Relaxed structures from a DFT study of Mg at the Σ9 (111)/(-1-15)[1-10] asymmetric tilt grain boundary in fcc Cu

They can include metastable forms and reference structures, such as a clean host or a free molecule. Learned potentials proposed many of the starting structures, and made any amorphous part.

A periodic cell (Cu215Mg), relaxed in r2SCAN with the first 36 atoms held:
216
Lattice="7.5851 0 0 0 13.1378 0 0 6.1468 25.0538" pbc="T T T"
Cu 1.896 10.55 0.314
Cu 4.425 10.55 0.314
Cu 6.953 10.55 0.314
Cu 0.632 3.901 0.611
Cu 3.16 3.901 0.611
Cu 5.689 3.901 0.611
Cu 0.632 8.397 0.719
Cu 3.16 8.397 0.719
Cu 5.689 8.397 0.719
Cu 0.632 12.744 0.746
Cu 3.16 12.744 0.746
Cu 5.689 12.744 0.746
Cu 1.896 1.789 0.836
Cu 4.425 1.789 0.836
Cu 6.953 1.789 0.836
Cu 1.896 6.117 0.781
Cu 4.425 6.117 0.781
Cu 6.953 6.117 0.781
Cu 0.632 15.671 23.063
Cu 3.16 15.671 23.063
Cu 5.689 15.671 23.063
Cu 1.896 9.427 23.231
Cu 4.425 9.427 23.231
Cu 6.953 9.427 23.231
Cu 0.632 18.055 23.549
Cu 3.16 18.055 23.549
Cu 5.689 18.055 23.549
Cu 0.632 11.553 23.761
Cu 3.16 11.553 23.761
Cu 5.689 11.553 23.761
Cu 0.632 7.413 23.896
Cu 3.16 7.413 23.896
Cu 5.689 7.413 23.896
Cu 1.896 13.727 23.872
Cu 4.425 13.727 23.872
Cu 6.953 13.727 23.872
Cu 0.636 9.912 2.618
Cu 3.164 9.913 2.619
Cu 5.692 9.912 2.619
Cu 1.899 12.041 2.748
Cu 4.428 12.042 2.749
Cu 6.956 12.042 2.748
Cu 0.636 1.089 2.837
Cu 3.164 1.09 2.838
Cu 5.692 1.089 2.838
Cu 1.902 3.301 2.785
Cu 4.43 3.301 2.785
Cu 6.958 3.301 2.785
Cu 0.636 5.454 2.801
Cu 3.164 5.454 2.799
Cu 5.693 5.454 2.799
Cu 1.9 7.679 2.756
Cu 4.428 7.679 2.756
Cu 6.957 7.679 2.756
Cu 1.905 9.172 4.742
Cu 4.434 9.173 4.743
Cu 6.962 9.172 4.742
Cu 0.641 6.962 4.804
Cu 3.169 6.962 4.802
Cu 5.699 6.963 4.802
Cu 0.64 11.334 4.789
Cu 3.169 11.335 4.792
Cu 5.697 11.335 4.792
Cu 0.642 2.576 4.863
Cu 3.171 2.576 4.865
Cu 5.698 2.576 4.865
Cu 1.906 4.757 4.866
Cu 4.434 4.759 4.862
Cu 6.961 4.757 4.865
Cu 1.905 13.52 4.852
Cu 4.433 13.52 4.855
Cu 6.962 13.519 4.852
Cu 0.642 8.443 6.827
Cu 3.17 8.445 6.825
Cu 5.7 8.445 6.825
Cu 1.908 1.856 6.931
Cu 4.436 1.857 6.94
Cu 6.964 1.855 6.931
Cu 0.642 4.029 6.935
Cu 3.176 4.032 6.936
Cu 5.694 4.032 6.936
Cu 1.906 6.249 6.865
Cu 6.962 6.249 6.866
Cu 4.434 6.254 6.858
Cu 1.906 10.614 6.855
Cu 4.434 10.617 6.857
Cu 6.963 10.614 6.855
Cu 0.643 12.807 6.872
Cu 3.171 12.813 6.878
Cu 5.7 12.813 6.878
Cu 0.645 5.53 8.902
Cu 3.186 5.54 8.896
Cu 5.69 5.539 8.896
Cu 1.911 7.74 8.901
Cu 4.439 7.747 8.897
Cu 6.967 7.74 8.901
Cu 0.646 9.88 8.939
Cu 3.174 9.882 8.938
Cu 5.703 9.882 8.938
Cu 1.913 12.096 8.885
Cu 4.441 12.105 8.888
Cu 6.969 12.096 8.885
Cu 1.923 3.302 9.037
Cu 6.955 3.302 9.038
Cu 0.648 14.281 8.984
Cu 3.171 14.295 8.998
Cu 5.71 14.295 8.998
Cu 4.439 3.287 9.069
Cu 4.441 4.807 10.934
Cu 1.944 4.869 10.899
Cu 6.938 4.868 10.901
Cu 0.65 7.076 10.929
Cu 3.187 7.08 10.928
Cu 5.699 7.08 10.928
Cu 0.653 11.382 10.882
Cu 3.186 11.377 10.881
Cu 5.705 11.377 10.881
Cu 1.934 13.537 10.998
Cu 6.953 13.536 10.998
Cu 4.444 13.565 10.995
Cu 1.919 9.277 11.146
Cu 4.448 9.277 11.15
Cu 6.976 9.277 11.147
Mg 0.65 15.833 11.467
Cu 3.218 15.787 11.452
Cu 5.667 15.789 11.452
Cu 0.642 5.488 12.855
Cu 3.17 5.51 12.867
Cu 5.7 5.51 12.868
Cu 1.916 11.842 12.889
Cu 6.969 11.841 12.888
Cu 4.443 11.851 12.885
Cu 1.905 7.696 13.011
Cu 4.434 7.701 13.016
Cu 6.964 7.696 13.011
Cu 1.944 14.336 13.28
Cu 6.949 14.335 13.28
Cu 4.447 14.352 13.259
Cu 0.648 9.827 13.567
Cu 3.177 9.831 13.57
Cu 5.704 9.831 13.57
Cu 1.924 3.606 13.833
Cu 4.436 3.598 13.778
Cu 6.949 3.606 13.832
Cu 0.65 12.715 14.748
Cu 3.184 12.71 14.756
Cu 5.701 12.71 14.756
Cu 1.9 6.066 14.855
Cu 4.431 6.065 14.856
Cu 6.963 6.066 14.855
Cu 1.915 8.467 15.322
Cu 4.444 8.467 15.325
Cu 6.972 8.467 15.322
Cu 0.647 15.11 15.306
Cu 3.184 15.109 15.32
Cu 5.697 15.108 15.321
Cu 1.908 10.858 15.767
Cu 4.437 10.855 15.774
Cu 6.966 10.859 15.766
Cu 0.639 4.318 15.997
Cu 3.171 4.318 15.996
Cu 5.691 4.318 15.995
Cu 1.909 13.409 16.741
Cu 4.438 13.408 16.748
Cu 6.967 13.409 16.741
Cu 0.642 6.849 16.825
Cu 3.17 6.848 16.824
Cu 5.7 6.848 16.824
Cu 0.644 9.25 17.355
Cu 3.171 9.248 17.356
Cu 5.702 9.248 17.356
Cu 1.905 15.809 17.393
Cu 4.434 15.811 17.4
Cu 6.962 15.809 17.392
Cu 0.64 11.625 17.902
Cu 3.167 11.624 17.903
Cu 5.697 11.624 17.902
Cu 1.902 5.103 18.041
Cu 4.431 5.105 18.044
Cu 6.958 5.103 18.041
Cu 0.641 14.141 18.785
Cu 3.169 14.141 18.787
Cu 5.699 14.142 18.787
Cu 1.905 7.598 18.876
Cu 4.434 7.599 18.874
Cu 6.962 7.598 18.876
Cu 1.901 9.971 19.424
Cu 4.43 9.971 19.423
Cu 6.959 9.971 19.423
Cu 0.638 16.57 19.431
Cu 3.165 16.571 19.433
Cu 5.695 16.571 19.433
Cu 1.9 12.369 19.945
Cu 4.429 12.369 19.945
Cu 6.957 12.369 19.945
Cu 0.635 5.832 20.072
Cu 3.163 5.834 20.072
Cu 5.692 5.834 20.073
Cu 1.903 14.938 20.846
Cu 4.431 14.938 20.846
Cu 6.96 14.938 20.846
Cu 0.637 8.368 21.015
Cu 3.166 8.368 21.015
Cu 5.694 8.368 21.016
Cu 0.63 10.755 21.456
Cu 3.159 10.755 21.455
Cu 5.687 10.755 21.455
Cu 1.897 17.273 21.513
Cu 4.426 17.273 21.513
Cu 6.954 17.273 21.513
Cu 0.637 13.154 21.898
Cu 3.166 13.154 21.898
Cu 5.694 13.154 21.898
Cu 1.897 6.526 22.053
Cu 4.425 6.526 22.054
Cu 6.954 6.526 22.053

A periodic cell (Cu215Mg), relaxed in r2SCAN with the first 36 atoms held:
216
Lattice="7.5851 0 0 0 13.1378 0 0 6.1468 25.0538" pbc="T T T"
Cu 1.896 10.55 0.314
Cu 4.425 10.55 0.314
Cu 6.953 10.55 0.314
Cu 0.632 3.901 0.611
Cu 3.16 3.901 0.611
Cu 5.689 3.901 0.611
Cu 0.632 8.397 0.719
Cu 3.16 8.397 0.719
Cu 5.689 8.397 0.719
Cu 0.632 12.744 0.746
Cu 3.16 12.744 0.746
Cu 5.689 12.744 0.746
Cu 1.896 1.789 0.836
Cu 4.425 1.789 0.836
Cu 6.953 1.789 0.836
Cu 1.896 6.117 0.781
Cu 4.425 6.117 0.781
Cu 6.953 6.117 0.781
Cu 0.632 15.671 23.063
Cu 3.16 15.671 23.063
Cu 5.689 15.671 23.063
Cu 1.896 9.427 23.231
Cu 4.425 9.427 23.231
Cu 6.953 9.427 23.231
Cu 0.632 18.055 23.549
Cu 3.16 18.055 23.549
Cu 5.689 18.055 23.549
Cu 0.632 11.553 23.761
Cu 3.16 11.553 23.761
Cu 5.689 11.553 23.761
Cu 0.632 7.413 23.896
Cu 3.16 7.413 23.896
Cu 5.689 7.413 23.896
Cu 1.896 13.727 23.872
Cu 4.425 13.727 23.872
Cu 6.953 13.727 23.872
Cu 0.636 9.899 2.62
Cu 3.164 9.899 2.62
Cu 5.693 9.899 2.62
Cu 1.899 12.029 2.739
Cu 4.428 12.03 2.739
Cu 6.957 12.029 2.739
Cu 0.636 1.081 2.833
Cu 3.164 1.081 2.833
Cu 5.693 1.081 2.833
Cu 1.902 3.294 2.787
Cu 4.43 3.294 2.786
Cu 6.959 3.294 2.787
Cu 0.636 5.442 2.805
Cu 3.164 5.442 2.805
Cu 5.693 5.442 2.805
Cu 1.9 7.665 2.759
Cu 4.428 7.665 2.759
Cu 6.957 7.665 2.759
Cu 1.905 9.15 4.741
Cu 4.434 9.15 4.74
Cu 6.962 9.15 4.741
Cu 0.641 6.937 4.814
Cu 3.169 6.937 4.814
Cu 5.698 6.937 4.814
Cu 0.64 11.316 4.778
Cu 3.168 11.316 4.777
Cu 5.698 11.317 4.777
Cu 1.905 13.503 4.84
Cu 4.433 13.503 4.84
Cu 6.962 13.503 4.84
Cu 0.642 2.563 4.861
Cu 3.171 2.563 4.86
Cu 5.699 2.562 4.86
Cu 1.905 4.737 4.88
Cu 4.433 4.737 4.88
Cu 6.962 4.737 4.88
Cu 0.642 8.414 6.825
Cu 3.171 8.413 6.823
Cu 5.699 8.413 6.823
Cu 1.906 10.591 6.837
Cu 4.435 10.591 6.833
Cu 6.963 10.591 6.837
Cu 1.909 1.837 6.916
Cu 4.436 1.836 6.917
Cu 6.963 1.837 6.916
Cu 1.905 6.214 6.888
Cu 4.434 6.215 6.888
Cu 6.963 6.213 6.888
Cu 0.643 12.785 6.856
Cu 3.171 12.786 6.856
Cu 5.7 12.786 6.856
Cu 0.642 4 6.966
Cu 3.17 4 6.963
Cu 5.699 4 6.963
Cu 0.646 5.488 8.944
Cu 3.174 5.486 8.94
Cu 5.703 5.485 8.94
Cu 1.912 7.706 8.899
Cu 4.44 7.71 8.902
Cu 6.967 7.706 8.898
Cu 0.647 9.863 8.912
Cu 3.178 9.86 8.905
Cu 5.7 9.86 8.906
Cu 1.911 12.075 8.869
Cu 4.441 12.073 8.865
Cu 6.971 12.075 8.869
Cu 0.648 14.262 8.941
Cu 3.179 14.259 8.95
Cu 5.701 14.26 8.95
Cu 1.912 3.248 9.092
Cu 4.439 3.248 9.088
Cu 6.967 3.248 9.092
Cu 0.651 7.037 10.936
Cu 3.186 7.023 10.928
Cu 5.702 7.022 10.928
Cu 0.653 11.366 10.878
Cu 3.181 11.358 10.856
Cu 5.71 11.358 10.856
Cu 1.912 13.59 10.941
Cu 6.975 13.59 10.941
Cu 1.912 4.766 10.98
Cu 4.44 4.757 10.976
Cu 6.968 4.766 10.98
Cu 4.443 13.56 10.958
Cu 1.933 9.227 11.062
Cu 4.448 9.245 11.105
Cu 6.963 9.226 11.061
Cu 0.649 15.771 11.425
Cu 3.18 15.76 11.425
Cu 5.703 15.76 11.426
Cu 4.442 11.894 12.847
Cu 1.963 11.995 12.816
Cu 6.922 11.996 12.816
Cu 3.177 5.538 12.89
Cu 5.691 5.538 12.89
Cu 0.642 5.553 12.89
Cu 1.935 7.714 13.005
Cu 4.434 7.734 13.013
Cu 6.934 7.714 13.005
Cu 1.917 14.41 13.228
Cu 4.447 14.367 13.227
Cu 6.978 14.411 13.227
Mg 0.647 9.944 13.504
Cu 3.208 9.89 13.57
Cu 5.671 9.89 13.569
Cu 4.434 3.606 13.743
Cu 1.904 3.632 13.757
Cu 6.964 3.632 13.758
Cu 0.65 12.728 14.712
Cu 3.18 12.734 14.733
Cu 5.704 12.733 14.733
Cu 1.904 6.104 14.872
Cu 4.431 6.104 14.872
Cu 6.958 6.103 14.872
Cu 1.934 8.497 15.341
Cu 4.442 8.503 15.332
Cu 6.949 8.496 15.341
Cu 0.648 15.128 15.286
Cu 3.177 15.126 15.284
Cu 5.704 15.126 15.283
Cu 1.922 10.905 15.828
Cu 4.437 10.892 15.793
Cu 6.953 10.904 15.829
Cu 0.638 4.33 15.964
Cu 3.167 4.327 15.96
Cu 5.694 4.327 15.96
Cu 1.908 13.423 16.724
Cu 4.438 13.424 16.727
Cu 6.969 13.423 16.724
Cu 0.642 6.874 16.835
Cu 3.175 6.868 16.842
Cu 5.694 6.868 16.842
Cu 0.644 9.274 17.36
Cu 3.177 9.271 17.375
Cu 5.696 9.271 17.376
Cu 1.906 15.822 17.371
Cu 4.434 15.822 17.371
Cu 6.962 15.821 17.371
Cu 0.64 11.653 17.926
Cu 3.173 11.653 17.927
Cu 5.692 11.653 17.926
Cu 1.901 5.109 18.022
Cu 4.43 5.105 18.025
Cu 6.959 5.109 18.022
Cu 0.642 14.155 18.772
Cu 3.17 14.154 18.772
Cu 5.699 14.154 18.771
Cu 1.904 7.614 18.884
Cu 4.434 7.613 18.89
Cu 6.963 7.614 18.884
Cu 1.901 9.987 19.433
Cu 4.43 9.988 19.438
Cu 6.959 9.987 19.433
Cu 0.637 16.578 19.418
Cu 3.165 16.577 19.419
Cu 5.695 16.577 19.419
Cu 1.901 12.389 19.955
Cu 4.43 12.392 19.958
Cu 6.957 12.389 19.955
Cu 0.635 5.837 20.062
Cu 3.163 5.836 20.062
Cu 5.692 5.836 20.062
Cu 1.902 14.945 20.837
Cu 4.431 14.945 20.836
Cu 6.96 14.945 20.837
Cu 0.637 8.377 21.023
Cu 3.165 8.378 21.025
Cu 5.694 8.378 21.025
Cu 0.63 10.765 21.459
Cu 3.158 10.767 21.46
Cu 5.688 10.767 21.46
Cu 1.897 17.276 21.507
Cu 4.425 17.276 21.508
Cu 6.954 17.276 21.507
Cu 0.637 13.166 21.902
Cu 3.165 13.168 21.903
Cu 5.695 13.168 21.903
Cu 1.897 6.527 22.049
Cu 4.425 6.527 22.049
Cu 6.954 6.527 22.049

A periodic cell (Cu215Mg), relaxed in r2SCAN with the first 36 atoms held:
216
Lattice="7.5851 0 0 0 13.1378 0 0 6.1468 25.0538" pbc="T T T"
Cu 1.896 10.55 0.314
Cu 4.425 10.55 0.314
Cu 6.953 10.55 0.314
Cu 0.632 3.901 0.611
Cu 3.16 3.901 0.611
Cu 5.689 3.901 0.611
Cu 0.632 8.397 0.719
Cu 3.16 8.397 0.719
Cu 5.689 8.397 0.719
Cu 0.632 12.744 0.746
Cu 3.16 12.744 0.746
Cu 5.689 12.744 0.746
Cu 1.896 1.789 0.836
Cu 4.425 1.789 0.836
Cu 6.953 1.789 0.836
Cu 1.896 6.117 0.781
Cu 4.425 6.117 0.781
Cu 6.953 6.117 0.781
Cu 0.632 15.671 23.063
Cu 3.16 15.671 23.063
Cu 5.689 15.671 23.063
Cu 1.896 9.427 23.231
Cu 4.425 9.427 23.231
Cu 6.953 9.427 23.231
Cu 0.632 18.055 23.549
Cu 3.16 18.055 23.549
Cu 5.689 18.055 23.549
Cu 0.632 11.553 23.761
Cu 3.16 11.553 23.761
Cu 5.689 11.553 23.761
Cu 0.632 7.413 23.896
Cu 3.16 7.413 23.896
Cu 5.689 7.413 23.896
Cu 1.896 13.727 23.872
Cu 4.425 13.727 23.872
Cu 6.953 13.727 23.872
Cu 0.636 9.902 2.618
Cu 3.165 9.902 2.618
Cu 5.693 9.902 2.619
Cu 1.9 12.033 2.74
Cu 4.428 12.033 2.739
Cu 6.956 12.033 2.74
Cu 0.636 1.085 2.832
Cu 3.164 1.085 2.832
Cu 5.693 1.085 2.832
Cu 1.902 3.297 2.787
Cu 4.43 3.297 2.787
Cu 6.959 3.297 2.787
Cu 0.636 5.446 2.806
Cu 3.164 5.446 2.806
Cu 5.693 5.446 2.806
Cu 1.901 7.667 2.76
Cu 4.429 7.667 2.76
Cu 6.957 7.667 2.76
Cu 1.906 9.154 4.739
Cu 4.434 9.155 4.74
Cu 6.963 9.155 4.74
Cu 0.642 6.941 4.817
Cu 3.17 6.941 4.817
Cu 5.698 6.942 4.816
Cu 0.641 11.321 4.777
Cu 3.169 11.321 4.777
Cu 5.698 11.322 4.778
Cu 1.906 13.51 4.837
Cu 4.434 13.51 4.838
Cu 6.962 13.51 4.838
Cu 0.642 2.569 4.862
Cu 3.171 2.569 4.862
Cu 5.699 2.57 4.862
Cu 1.905 4.743 4.88
Cu 4.434 4.744 4.88
Cu 6.962 4.745 4.88
Cu 0.642 8.419 6.824
Cu 3.172 8.419 6.824
Cu 5.7 8.421 6.825
Cu 1.907 10.593 6.834
Cu 4.435 10.596 6.836
Cu 6.963 10.596 6.837
Cu 0.644 12.795 6.849
Cu 3.173 12.795 6.849
Cu 1.908 1.844 6.917
Cu 4.437 1.845 6.919
Cu 6.964 1.845 6.919
Cu 1.906 6.219 6.894
Cu 4.436 6.222 6.895
Cu 6.961 6.222 6.895
Cu 5.7 12.797 6.852
Cu 0.642 4.012 6.962
Cu 3.172 4.012 6.962
Cu 5.699 4.014 6.963
Cu 1.913 12.075 8.847
Cu 1.912 7.717 8.897
Cu 4.443 7.718 8.902
Cu 6.966 7.718 8.902
Cu 0.648 9.86 8.914
Cu 3.176 9.86 8.914
Cu 5.704 9.864 8.917
Cu 4.443 12.082 8.854
Cu 6.968 12.082 8.854
Cu 0.643 5.501 8.954
Cu 3.177 5.501 8.953
Cu 5.703 5.497 8.962
Cu 0.646 14.268 8.954
Cu 3.179 14.268 8.954
Cu 5.705 14.273 8.963
Cu 1.911 3.271 9.069
Cu 4.442 3.268 9.074
Cu 6.965 3.268 9.074
Cu 0.647 11.375 10.839
Cu 3.188 11.375 10.839
Cu 5.71 11.373 10.849
Cu 0.653 7.075 10.926
Cu 3.179 7.075 10.926
Cu 5.709 7.057 10.938
Cu 1.915 13.522 10.935
Cu 4.435 4.748 11.003
Cu 6.975 4.747 11.004
Cu 1.912 4.77 10.991
Cu 4.45 13.545 10.959
Cu 6.965 13.544 10.959
Cu 1.921 9.284 11.119
Cu 4.449 9.274 11.111
Cu 6.977 9.274 11.111
Cu 0.645 15.697 11.298
Cu 3.183 15.698 11.301
Cu 5.706 15.738 11.395
Cu 1.914 11.81 12.835
Cu 4.44 11.88 12.838
Cu 6.973 11.88 12.838
Cu 5.698 5.611 12.886
Cu 0.618 5.654 12.877
Cu 3.193 5.653 12.876
Cu 1.905 7.792 13.025
Cu 4.444 7.795 13.028
Cu 6.951 7.796 13.028
Cu 1.919 14.247 13.199
Cu 4.434 14.4 13.215
Cu 6.989 14.401 13.214
Mg 1.905 3.575 13.581
Cu 0.639 9.892 13.64
Cu 3.185 9.891 13.639
Cu 5.705 9.913 13.633
Cu 4.476 3.658 13.741
Cu 6.919 3.659 13.74
Cu 0.647 12.704 14.713
Cu 3.18 12.704 14.713
Cu 5.706 12.738 14.703
Cu 1.903 6.118 14.877
Cu 4.431 6.11 14.88
Cu 6.961 6.109 14.879
Cu 0.635 15.099 15.284
Cu 3.186 15.1 15.283
Cu 5.704 15.13 15.273
Cu 1.915 8.504 15.355
Cu 4.446 8.502 15.355
Cu 6.969 8.502 15.355
Cu 1.909 10.89 15.806
Cu 4.442 10.897 15.804
Cu 6.96 10.897 15.804
Cu 0.63 4.325 15.97
Cu 3.176 4.325 15.97
Cu 5.695 4.331 15.973
Cu 1.91 13.409 16.712
Cu 4.443 13.409 16.716
Cu 6.961 13.409 16.716
Cu 0.642 6.871 16.849
Cu 3.171 6.871 16.849
Cu 5.699 6.87 16.848
Cu 0.644 9.27 17.381
Cu 3.173 9.27 17.381
Cu 5.701 9.27 17.383
Cu 1.905 15.815 17.357
Cu 4.436 15.814 17.369
Cu 6.96 15.814 17.369
Cu 0.639 11.648 17.92
Cu 3.168 11.648 17.92
Cu 5.696 11.644 17.926
Cu 1.902 5.103 18.022
Cu 4.432 5.107 18.032
Cu 6.956 5.107 18.032
Cu 0.642 14.148 18.761
Cu 3.169 14.149 18.761
Cu 5.698 14.148 18.765
Cu 1.905 7.612 18.896
Cu 4.434 7.611 18.897
Cu 6.962 7.611 18.896
Cu 1.901 9.988 19.439
Cu 4.429 9.986 19.441
Cu 6.959 9.986 19.44
Cu 0.639 16.571 19.414
Cu 3.165 16.571 19.414
Cu 5.694 16.572 19.418
Cu 1.901 12.39 19.953
Cu 4.428 12.389 19.954
Cu 6.958 12.39 19.954
Cu 0.636 5.83 20.064
Cu 3.163 5.83 20.064
Cu 5.692 5.832 20.069
Cu 1.903 14.94 20.83
Cu 4.431 14.941 20.831
Cu 6.96 14.941 20.831
Cu 0.637 8.378 21.032
Cu 3.165 8.378 21.032
Cu 5.694 8.378 21.031
Cu 0.631 10.768 21.461
Cu 3.159 10.768 21.461
Cu 5.688 10.768 21.461
Cu 1.897 17.271 21.507
Cu 4.425 17.271 21.507
Cu 6.954 17.272 21.507
Cu 0.637 13.167 21.903
Cu 3.165 13.167 21.903
Cu 5.694 13.167 21.903
Cu 1.897 6.523 22.049
Cu 4.424 6.524 22.05
Cu 6.954 6.525 22.05

A periodic cell (Cu215Mg), relaxed in r2SCAN with the first 36 atoms held:
216
Lattice="7.5851 0 0 0 13.1378 0 0 6.1468 25.0538" pbc="T T T"
Cu 1.896 10.55 0.314
Cu 4.425 10.55 0.314
Cu 6.953 10.55 0.314
Cu 0.632 3.901 0.611
Cu 3.16 3.901 0.611
Cu 5.689 3.901 0.611
Cu 0.632 8.397 0.719
Cu 3.16 8.397 0.719
Cu 5.689 8.397 0.719
Cu 0.632 12.744 0.746
Cu 3.16 12.744 0.746
Cu 5.689 12.744 0.746
Cu 1.896 1.789 0.836
Cu 4.425 1.789 0.836
Cu 6.953 1.789 0.836
Cu 1.896 6.117 0.781
Cu 4.425 6.117 0.781
Cu 6.953 6.117 0.781
Cu 0.632 15.671 23.063
Cu 3.16 15.671 23.063
Cu 5.689 15.671 23.063
Cu 1.896 9.427 23.231
Cu 4.425 9.427 23.231
Cu 6.953 9.427 23.231
Cu 0.632 18.055 23.549
Cu 3.16 18.055 23.549
Cu 5.689 18.055 23.549
Cu 0.632 11.553 23.761
Cu 3.16 11.553 23.761
Cu 5.689 11.553 23.761
Cu 0.632 7.413 23.896
Cu 3.16 7.413 23.896
Cu 5.689 7.413 23.896
Cu 1.896 13.727 23.872
Cu 4.425 13.727 23.872
Cu 6.953 13.727 23.872
Cu 0.635 9.905 2.618
Cu 3.164 9.905 2.618
Cu 5.692 9.905 2.618
Cu 1.899 12.038 2.734
Cu 4.427 12.038 2.732
Cu 6.957 12.039 2.732
Cu 0.636 1.096 2.825
Cu 3.164 1.096 2.825
Cu 5.692 1.096 2.825
Cu 1.901 3.307 2.786
Cu 4.43 3.307 2.787
Cu 6.958 3.307 2.787
Cu 0.636 5.453 2.813
Cu 3.164 5.453 2.813
Cu 5.693 5.454 2.814
Cu 1.9 7.671 2.763
Cu 4.428 7.671 2.763
Cu 6.957 7.671 2.764
Cu 1.905 9.16 4.743
Cu 4.434 9.16 4.744
Cu 6.962 9.16 4.744
Cu 0.64 6.951 4.826
Cu 3.169 6.951 4.826
Cu 5.698 6.952 4.828
Cu 0.641 11.33 4.765
Cu 3.168 11.33 4.765
Cu 5.697 11.332 4.76
Cu 1.905 13.526 4.82
Cu 4.432 13.526 4.819
Cu 6.963 13.527 4.819
Cu 0.642 2.584 4.861
Cu 3.17 2.584 4.861
Cu 5.698 2.585 4.862
Cu 1.905 4.753 4.89
Cu 4.433 4.755 4.894
Cu 6.961 4.756 4.895
Cu 0.641 8.431 6.837
Cu 3.17 8.431 6.837
Cu 5.699 8.432 6.843
Cu 1.906 10.608 6.822
Cu 4.437 10.613 6.815
Cu 6.96 10.613 6.816
Cu 0.644 12.816 6.819
Cu 3.17 12.816 6.819
Cu 5.7 12.82 6.811
Cu 1.907 1.864 6.914
Cu 4.434 1.865 6.912
Cu 6.965 1.865 6.912
Cu 1.905 6.232 6.902
Cu 4.434 6.239 6.912
Cu 6.962 6.239 6.913
Cu 0.641 4.024 6.981
Cu 3.17 4.024 6.981
Cu 5.698 4.027 6.985
Cu 1.912 12.114 8.811
Cu 4.449 12.127 8.801
Cu 6.961 12.126 8.801
Cu 1.91 7.729 8.922
Cu 4.433 7.747 8.939
Cu 6.972 7.746 8.939
Cu 0.636 9.899 8.9
Cu 3.185 9.899 8.899
Cu 5.703 9.898 8.904
Cu 0.647 14.288 8.94
Cu 3.176 14.288 8.94
Cu 5.704 14.296 8.935
Cu 0.645 5.512 8.965
Cu 3.173 5.512 8.965
Cu 5.702 5.523 8.971
Cu 1.91 3.272 9.111
Cu 4.438 3.275 9.111
Cu 6.967 3.275 9.111
Cu 0.626 11.502 10.774
Cu 3.208 11.503 10.773
Cu 5.71 11.463 10.791
Cu 1.914 13.633 10.947
Cu 4.452 13.639 10.946
Cu 6.961 13.64 10.947
Cu 1.911 4.787 11.002
Cu 4.444 4.785 11.005
Cu 6.963 4.786 11.005
Cu 0.64 7.042 10.972
Cu 3.189 7.041 10.971
Cu 5.707 7.079 10.968
Cu 4.492 9.333 11.127
Cu 6.934 9.335 11.127
Mg 1.921 9.359 11.275
Cu 0.648 15.793 11.473
Cu 3.177 15.792 11.472
Cu 5.705 15.794 11.48
Cu 1.914 11.844 12.791
Cu 4.438 11.833 12.801
Cu 6.974 11.833 12.801
Cu 0.64 5.55 12.925
Cu 3.17 5.55 12.925
Cu 5.698 5.582 12.916
Cu 4.417 7.79 13.034
Cu 6.975 7.788 13.035
Cu 1.902 7.7 13.13
Cu 1.918 14.336 13.233
Cu 4.444 14.333 13.233
Cu 6.975 14.333 13.233
Cu 1.905 3.592 13.738
Cu 4.438 3.598 13.728
Cu 6.957 3.598 13.728
Cu 0.649 9.912 13.748
Cu 5.706 9.897 13.676
Cu 3.179 9.914 13.751
Cu 0.65 12.67 14.694
Cu 3.176 12.67 14.694
Cu 5.706 12.676 14.69
Cu 1.903 6.065 14.93
Cu 4.43 6.106 14.895
Cu 6.961 6.106 14.895
Cu 0.646 15.085 15.269
Cu 3.176 15.086 15.269
Cu 5.703 15.094 15.269
Cu 1.917 8.478 15.41
Cu 4.452 8.485 15.383
Cu 6.967 8.485 15.383
Cu 4.443 10.884 15.847
Cu 6.961 10.883 15.845
Cu 0.628 4.287 15.948
Cu 3.176 4.287 15.947
Cu 5.694 4.303 15.943
Cu 1.909 10.883 15.856
Cu 1.909 13.392 16.7
Cu 4.439 13.391 16.698
Cu 6.965 13.391 16.698
Cu 0.638 6.857 16.873
Cu 3.176 6.857 16.874
Cu 5.7 6.856 16.868
Cu 0.641 9.26 17.41
Cu 3.178 9.26 17.41
Cu 5.702 9.257 17.408
Cu 1.905 15.794 17.355
Cu 4.435 15.793 17.357
Cu 6.959 15.793 17.357
Cu 0.638 11.645 17.941
Cu 3.169 11.645 17.941
Cu 5.696 11.644 17.942
Cu 1.902 5.079 18.01
Cu 4.431 5.079 18.017
Cu 6.957 5.079 18.017
Cu 0.64 14.135 18.754
Cu 3.17 14.135 18.754
Cu 5.697 14.133 18.756
Cu 1.906 7.602 18.913
Cu 4.435 7.601 18.915
Cu 6.961 7.601 18.915
Cu 0.638 16.556 19.408
Cu 3.165 16.556 19.409
Cu 5.694 16.555 19.41
Cu 1.902 9.982 19.454
Cu 4.431 9.982 19.456
Cu 6.958 9.982 19.456
Cu 1.901 12.388 19.964
Cu 4.429 12.388 19.965
Cu 6.958 12.388 19.965
Cu 0.636 5.812 20.058
Cu 3.163 5.812 20.058
Cu 5.692 5.812 20.06
Cu 1.903 14.933 20.826
Cu 4.431 14.933 20.827
Cu 6.96 14.933 20.826
Cu 0.638 8.374 21.043
Cu 3.165 8.374 21.043
Cu 5.694 8.375 21.045
Cu 0.632 10.767 21.467
Cu 3.159 10.767 21.467
Cu 5.688 10.768 21.468
Cu 1.897 17.262 21.504
Cu 4.425 17.262 21.505
Cu 6.954 17.262 21.504
Cu 0.637 13.167 21.908
Cu 3.165 13.167 21.908
Cu 5.694 13.168 21.908
Cu 1.897 6.515 22.046
Cu 4.425 6.515 22.046
Cu 6.954 6.515 22.046
